Relaxed structures: P42/mnm RuO2(100) on Pm-3m ScPt3(110)

3 cells of RuO2(100) on 2 of ScPt3(110), with [01-1] along [1-10]; the film is strained by +4.3% and +2.7% in the plane and −4.6% along its normal. The learned potential PET-MAD placed the film on the substrate, for up to three pairs of terminations. DFT then relaxed up to 6 Å on each side of the interface, with the rest of the substrate held and the rest of the film rigid, and the same atoms of each slab alone.

The interface (36 O, 30 Pt, 18 Ru and 10 Sc atoms), relaxed in r2SCAN+rVV10:
94
Lattice="0 5.6193 0 -7.9469 0 0 0 0 40.32" pbc="T T F"
Pt -5.959 1.384 6.994
Pt -1.985 1.384 6.994
Pt -5.958 4.247 6.996
Pt -1.984 4.247 6.996
Sc -7.944 0.007 8.237
Sc -3.97 0.007 8.237
Pt -7.944 2.816 8.305
Pt -3.971 2.816 8.305
Pt -5.959 1.411 9.715
Pt -1.986 1.411 9.715
Pt -5.959 4.213 9.717
Pt -1.986 4.213 9.717
Pt -3.973 0.003 11.086
Pt 0.001 0.003 11.086
Sc -7.945 2.811 11.085
Sc -3.972 2.811 11.085
Pt -5.96 1.405 12.47
Pt -1.987 1.405 12.47
Pt -5.96 4.215 12.47
Pt -1.987 4.215 12.47
Sc -3.973 0 13.875
Sc 0 0 13.875
Pt -3.973 2.81 13.875
Pt 0 2.81 13.875
Pt -1.994 1.387 15.242
Pt -1.975 4.225 15.234
Pt -5.958 1.391 15.253
Pt -5.97 4.224 15.258
Sc -4.017 2.805 16.646
Pt -4.009 0.045 16.728
Sc -7.908 2.798 16.715
Pt -7.927 5.581 16.683
Pt -2.002 1.416 18
Pt -2.059 4.196 17.973
Pt -6.003 1.399 18.126
Pt -5.867 4.192 18.104
Pt -3.803 2.967 19.442
Sc -0.212 5.422 19.447
Pt -0.175 2.65 19.452
Sc -3.562 0.101 19.936
O -7.044 3.998 20.723
O -1.772 0.073 20.864
O -4.517 1.738 20.916
Ru -2.587 1.782 21.735
Ru -5.293 3.572 21.707
Ru -7.866 5.538 21.903
O -3.46 3.408 22.518
O -6.005 5.263 22.51
O -0.745 1.572 22.573
O -3.417 0.584 23.004
O -6.075 2.456 23.049
O -0.816 4.257 22.984
Ru -2.601 4.56 23.829
Ru -5.218 0.827 23.853
Ru -7.872 2.713 23.889
O -7.043 1.063 24.714
O -1.765 2.939 24.711
O -4.394 4.82 24.702
O -1.754 0.124 25.12
O -4.397 2.01 25.142
O -7.045 3.895 25.148
Ru -2.596 1.753 25.987
Ru -5.235 3.636 25.993
Ru -7.891 5.504 25.991
O -0.777 1.513 26.831
O -3.426 3.386 26.831
O -6.075 5.259 26.831
O -3.429 0.576 27.264
O -6.078 2.45 27.264
O -0.78 4.323 27.264
Ru -5.238 0.814 28.114
Ru -7.886 2.687 28.114
Ru -2.589 4.56 28.114
O -7.05 1.063 28.962
O -1.752 2.936 28.962
O -4.401 4.809 28.962
O -1.753 0.129 29.402
O -4.402 2.002 29.402
O -7.05 3.876 29.402
Ru -2.591 1.753 30.248
Ru -5.239 3.626 30.248
Ru -7.888 5.499 30.248
O -0.788 1.493 31.111
O -3.437 3.366 31.111
O -6.086 5.239 31.111
O -3.405 0.597 31.556
O -6.054 2.47 31.556
O -0.756 4.343 31.556
Ru -5.289 0.744 32.391
Ru -7.938 2.617 32.391
Ru -2.64 4.49 32.391
O -6.931 1.235 33.285
O -1.633 3.108 33.285
O -4.282 4.981 33.285

The strained slab of P42/mnm RuO2(100) alone (36 O and 18 Ru atoms), relaxed in r2SCAN+rVV10:
54
Lattice="0 5.6193 0 -7.9469 0 0 0 0 25.6" pbc="T T F"
O -1.648 0.29 6.579
O -4.297 2.163 6.579
O -6.946 4.036 6.579
Ru -2.655 1.676 7.47
Ru -5.304 3.549 7.47
Ru -0.006 5.422 7.47
O -0.767 1.537 8.3
O -3.416 3.411 8.3
O -6.065 5.284 8.3
O -3.451 0.551 8.757
O -6.1 2.424 8.757
O -0.802 4.297 8.757
Ru -5.254 0.811 9.605
Ru -7.903 2.684 9.605
Ru -2.605 4.557 9.605
O -7.067 1.054 10.46
O -1.769 2.927 10.46
O -4.418 4.8 10.46
O -1.77 0.116 10.887
O -4.419 1.989 10.887
O -7.068 3.862 10.887
Ru -2.61 1.737 11.742
Ru -5.259 3.61 11.742
Ru -7.908 5.483 11.742
O -0.796 1.495 12.581
O -3.445 3.368 12.581
O -6.094 5.241 12.581
O -3.447 0.559 13.014
O -6.096 2.432 13.014
O -0.798 4.305 13.014
Ru -5.256 0.796 13.865
Ru -7.905 2.669 13.865
Ru -2.607 4.542 13.865
O -7.069 1.045 14.712
O -1.771 2.918 14.712
O -4.42 4.791 14.712
O -1.771 0.112 15.152
O -4.42 1.985 15.152
O -7.069 3.858 15.152
Ru -2.609 1.735 15.998
Ru -5.258 3.608 15.998
Ru -7.907 5.481 15.998
O -0.807 1.475 16.862
O -3.456 3.348 16.862
O -6.105 5.221 16.862
O -3.423 0.579 17.306
O -6.072 2.453 17.306
O -0.774 4.326 17.306
Ru -5.308 0.727 18.142
Ru -0.01 2.6 18.142
Ru -2.659 4.473 18.142
O -6.95 1.217 19.036
O -1.652 3.09 19.036
O -4.301 4.963 19.036

The interface (36 O, 30 Pt, 18 Ru and 10 Sc atoms), relaxed in r2SCAN+rVV10:
94
Lattice="0 5.6193 0 -7.9469 0 0 0 0 40.32" pbc="T T F"
Sc -3.974 2.812 7.042
Sc -0.001 2.812 7.042
Pt -7.945 5.617 7.139
Pt -3.971 5.617 7.139
Pt -5.961 1.426 8.259
Pt -1.987 1.426 8.259
Pt -5.96 4.194 8.259
Pt -1.987 4.194 8.259
Pt -3.973 2.813 9.724
Pt 0.001 2.813 9.724
Sc -3.976 0.001 9.779
Sc -0.003 0.001 9.779
Pt -5.961 1.41 11.159
Pt -1.987 1.41 11.159
Pt -5.96 4.209 11.16
Pt -1.986 4.209 11.16
Pt -3.973 0 12.547
Pt 0 0 12.547
Sc -3.973 2.81 12.547
Sc 0 2.81 12.547
Pt -5.96 1.405 13.952
Pt -1.987 1.405 13.952
Pt -5.96 4.215 13.952
Pt -1.987 4.215 13.952
Pt -3.966 2.803 15.338
Sc -7.938 5.597 15.338
Sc -3.984 5.611 15.332
Pt -0.006 2.789 15.355
Pt -6.012 1.421 16.73
Pt -1.944 1.38 16.744
Pt -1.958 4.174 16.72
Pt -5.976 4.165 16.761
Pt -3.985 5.617 18.011
Sc -3.981 2.774 18.108
Pt -0.017 5.528 18.105
Sc -0.065 2.726 18.6
Pt -5.854 1.29 19.369
Pt -2.145 4.297 19.385
Pt -2.143 1.323 19.543
Pt -5.934 4.064 19.534
O -0.553 2.264 20.677
O -5.784 0.113 20.999
O -3.241 4.023 21.026
Ru -6.649 1.983 21.687
Ru -3.957 0.103 21.77
Ru -1.338 3.827 21.777
O -7.428 3.643 22.445
O -4.81 1.792 22.482
O -2.105 5.502 22.544
O -7.452 0.814 22.981
O -2.178 2.637 22.977
O -4.782 4.552 23.033
Ru -1.294 1.049 23.83
Ru -3.978 2.916 23.814
Ru -6.601 4.798 23.821
O -3.134 1.282 24.671
O -5.786 3.165 24.672
O -0.471 5.03 24.67
O -5.778 0.358 25.102
O -0.477 2.233 25.105
O -3.121 4.094 25.098
Ru -3.967 0.101 25.95
Ru -6.616 1.977 25.956
Ru -1.32 3.85 25.954
O -4.803 1.73 26.795
O -7.451 3.603 26.795
O -2.153 5.477 26.795
O -7.454 0.794 27.227
O -2.156 2.667 27.227
O -4.805 4.54 27.227
Ru -1.316 1.032 28.078
Ru -3.965 2.905 28.078
Ru -6.614 4.778 28.078
O -3.129 1.281 28.926
O -5.778 3.154 28.926
O -0.48 5.027 28.926
O -5.778 0.347 29.366
O -0.48 2.22 29.366
O -3.129 4.093 29.366
Ru -3.967 0.098 30.212
Ru -6.616 1.971 30.212
Ru -1.318 3.844 30.212
O -4.814 1.711 31.076
O -7.463 3.584 31.076
O -2.165 5.457 31.076
O -7.43 0.815 31.52
O -2.132 2.688 31.52
O -4.781 4.561 31.52
Ru -1.368 0.962 32.355
Ru -4.017 2.835 32.355
Ru -6.666 4.708 32.355
O -3.01 1.453 33.249
O -5.659 3.326 33.249
O -0.361 5.199 33.249
